Relaxed structures: R-3 MgPdF6(01-12) on R-3 MgTiO3(01-12)

1 cell of MgPdF6(01-12) on 1 of MgTiO3(01-12), with [2-1-10] along [2-1-10]; the film is strained by +3.8% and +2.6% in the plane and −0.2% along its normal. The learned potential PET-MAD placed the film on the substrate, for up to three pairs of terminations. DFT then relaxed up to 6 Å on each side of the interface, with the rest of the substrate held and the rest of the film rigid, and the same atoms of each slab alone.

The interface (36 F, 16 Mg, 30 O, 6 Pd and 10 Ti atoms), relaxed in r2SCAN+rVV10:
98
Lattice="5.0446 0 0 0 5.4458 0 0 0 53.76" pbc="T T F"
O 4.338 3.89 7.128
O 3.439 1.094 7.253
Mg 2.654 2.95 7.558
Ti 4.856 0.079 7.653
O 1.063 1.642 8.123
O 1.584 4.521 8.275
Ti 2.415 0.558 9.006
Mg 0.066 3.153 9.018
O 4.203 5.251 9.375
O 3.238 2.476 9.498
O 1.809 0.663 10.761
O 0.849 3.347 10.898
Ti 2.535 2.595 11.194
Mg 5.041 5.286 11.214
O 3.511 3.998 11.933
O 4.061 1.432 12.02
Mg 2.522 0.131 12.744
Ti 0 2.844 12.75
O 1.681 2.078 13.039
O 0.697 4.775 13.154
O 4.348 2.989 14.479
O 3.364 0.241 14.594
Mg 2.522 2.188 14.889
Ti 0 4.92 14.883
O 0.984 0.886 15.613
O 1.538 3.769 15.711
Mg 0 2.467 16.436
Ti 2.522 5.181 16.442
O 4.203 4.414 16.73
O 3.219 1.666 16.846
O 1.826 5.325 18.171
O 0.842 2.578 18.285
Ti 2.522 1.811 18.574
Mg 0 4.525 18.58
O 3.505 3.216 19.324
O 4.055 0.656 19.407
Ti 5.028 2.065 20.146
Mg 2.541 4.806 20.142
O 1.668 1.29 20.409
O 0.704 4.003 20.567
O 4.35 2.164 21.854
O 3.402 4.976 22.052
Mg 2.482 1.469 22.214
Ti 0.164 4.091 22.353
O 1.571 3.005 23.038
O 1.018 0.139 23.12
Ti 2.754 4.533 23.768
Mg 4.981 1.66 23.949
O 4.206 3.51 24.003
O 3.291 0.644 24.658
F 1.747 3.709 25.323
F 0.098 1.83 26.241
F 4.497 4.48 26.535
Mg 3.436 0.697 26.732
Pd 0.971 3.428 27.01
F 2.511 2.336 27.4
F 1.858 5.046 27.524
F 4.119 0.505 28.685
F 0.158 3.111 28.707
F 1.893 1.321 29.974
F 2.535 4.104 29.996
Pd 3.436 0.293 30.465
Mg 0.908 3.017 30.501
F 4.335 1.915 30.963
F 4.997 4.729 30.986
F 2.715 0.078 32.238
F 1.634 2.781 32.279
F 4.39 3.569 33.536
F 0.004 0.948 33.55
Pd 0.912 2.569 34.04
Mg 3.434 5.292 34.041
F 1.812 4.196 34.527
F 2.475 1.565 34.55
F 0.193 2.359 35.802
F 4.156 5.063 35.843
F 1.868 0.404 37.1
F 2.527 3.23 37.114
Mg 0.912 2.127 37.605
Pd 3.435 4.851 37.604
F 4.335 1.032 38.091
F 4.997 3.846 38.115
F 1.634 1.898 39.407
F 2.715 4.64 39.366
F 0.004 0.065 40.679
F 4.39 2.686 40.664
Pd 0.905 1.686 41.162
Mg 3.439 4.402 41.205
F 2.434 0.647 41.709
F 1.804 3.31 41.677
F 0.15 1.495 42.911
F 4.118 4.229 43.044
F 2.509 2.461 44.451
F 1.94 5.178 44.464
Mg 0.867 1.38 44.684
Pd 3.466 4.08 44.894
F 4.439 0.242 45.348
F 4.992 2.987 45.348
F 2.846 3.937 46.641

The strained slab of R-3 MgPdF6(01-12) alone (36 F, 6 Mg and 6 Pd atoms), relaxed in r2SCAN+rVV10:
48
Lattice="5.0446 0 0 0 5.4458 0 0 0 35.84" pbc="T T F"
F 1.486 3.493 7.108
F 4.955 1.749 8.407
F 4.403 4.44 8.425
Pd 0.884 3.35 8.861
Mg 3.475 0.61 9.06
F 2.412 2.252 9.275
F 1.847 4.967 9.289
F 0.251 3.186 10.711
F 4.196 0.479 10.835
F 1.926 1.319 12.048
F 2.557 4.115 12.078
Mg 0.918 3.017 12.537
Pd 3.457 0.289 12.585
F 4.349 1.915 13.063
F 5.011 4.729 13.087
F 2.729 0.078 14.338
F 1.648 2.781 14.379
F 4.404 3.569 15.636
F 0.018 0.948 15.651
Pd 0.926 2.569 16.14
Mg 3.448 5.291 16.142
F 1.827 4.196 16.627
F 2.489 1.565 16.651
F 0.207 2.359 17.903
F 4.17 5.062 17.944
F 1.882 0.404 19.201
F 2.541 3.229 19.215
Mg 0.926 2.127 19.706
Pd 3.449 4.85 19.705
F 4.349 1.031 20.192
F 5.011 3.846 20.215
F 1.648 1.898 21.508
F 2.729 4.64 21.467
F 0.018 0.065 22.779
F 4.404 2.685 22.765
Pd 0.919 1.686 23.262
Mg 3.453 4.402 23.305
F 2.448 0.647 23.809
F 1.818 3.31 23.777
F 0.164 1.494 25.011
F 4.132 4.229 25.144
F 2.523 2.46 26.551
F 1.954 5.178 26.564
Mg 0.881 1.38 26.785
Pd 3.48 4.08 26.995
F 4.453 0.242 27.448
F 5.006 2.987 27.448
F 2.86 3.937 28.742
